Relaxed crystal structures

B2SeS (R3m), relaxed in HSE06+D3:
{"group": "R3m", "cell": {"a": 3.123, "c": 20.26}, "sites": [["B", "3a", 0, 0, 0], ["B", "3a", 0, 0, 0.0831], ["Se", "3a", 0, 0, 0.7957], ["S", "3a", 0, 0, 0.2936]]}

SiAs (R3m), relaxed in HSE06+D3:
{"group": "R3m", "cell": {"a": 3.628, "c": 22.506}, "sites": [["Si", "3a", 0, 0, 0], ["Si", "3a", 0, 0, 0.1034], ["As", "3a", 0, 0, 0.818], ["As", "3a", 0, 0, 0.6187]]}

GaSiAsS (R3m), relaxed in HSE06+D3:
{"group": "R3m", "cell": {"a": 3.601, "c": 22.786}, "sites": [["Ga", "3a", 0, 0, 0], ["Si", "3a", 0, 0, 0.1048], ["As", "3a", 0, 0, 0.8194], ["S", "3a", 0, 0, 0.621]]}

B2TeSe (R3m), relaxed in r2SCAN:
{"group": "R3m", "cell": {"a": 3.432, "c": 22.815}, "sites": [["B", "3a", 0, 0, 0], ["B", "3a", 0, 0, 0.0734], ["Te", "3a", 0, 0, 0.7862], ["Se", "3a", 0, 0, 0.294]]}

LiTaS2 (R3m), relaxed in HSE06+D3:
{"group": "R3m", "cell": {"a": 3.277, "c": 18.777}, "sites": [["Ta", "3a", 0, 0, 0], ["Li", "3a", 0, 0, 0.835], ["S", "3a", 0, 0, 0.2497], ["S", "3a", 0, 0, 0.4173]]}

LiRhSeS (R3m), relaxed in r2SCAN:
{"group": "R3m", "cell": {"a": 3.641, "c": 17.979}, "sites": [["Rh", "3a", 0, 0, 0], ["Li", "3a", 0, 0, 0.5198], ["Se", "3a", 0, 0, 0.7399], ["S", "3a", 0, 0, 0.265]]}

B2SeS (Cm), relaxed in HSE06+D3:
{"group": "Cm", "cell": {"a": 14.266, "b": 3.118, "c": 8.377, "beta": 109.84}, "sites": [["B", "2a", 0.0569, 0, 0.0776], ["B", "2a", 0.9438, 0, 0.9217], ["B", "2a", 0.2694, 0, 0.6905], ["B", "2a", 0.72, 0, 0.306], ["B", "2a", 0.3536, 0, 0.589], ["B", "2a", 0.6367, 0, 0.4097], ["Se", "2a", 0.0407, 0, 0.3185], ["Se", "2a", 0.9506, 0, 0.6764], ["S", "2a", 0.3073, 0, 0.3471], ["S", "2a", 0.6826, 0, 0.651], ["Se", "2a", 0.3565, 0, 0.943], ["S", "2a", 0.6378, 0, 0.0709]]}

B2SeS (P2/m), relaxed in HSE06+D3:
{"group": "P2/m", "cell": {"a": 5.398, "b": 3.12, "c": 6.999, "beta": 104.14}, "sites": [["B", "2m", 0.046, 0, 0.124], ["B", "2n", 0.532, 0.5, 0.1239], ["Se", "2m", 0.7483, 0, 0.2633], ["S", "2n", 0.2445, 0.5, 0.2402]]}
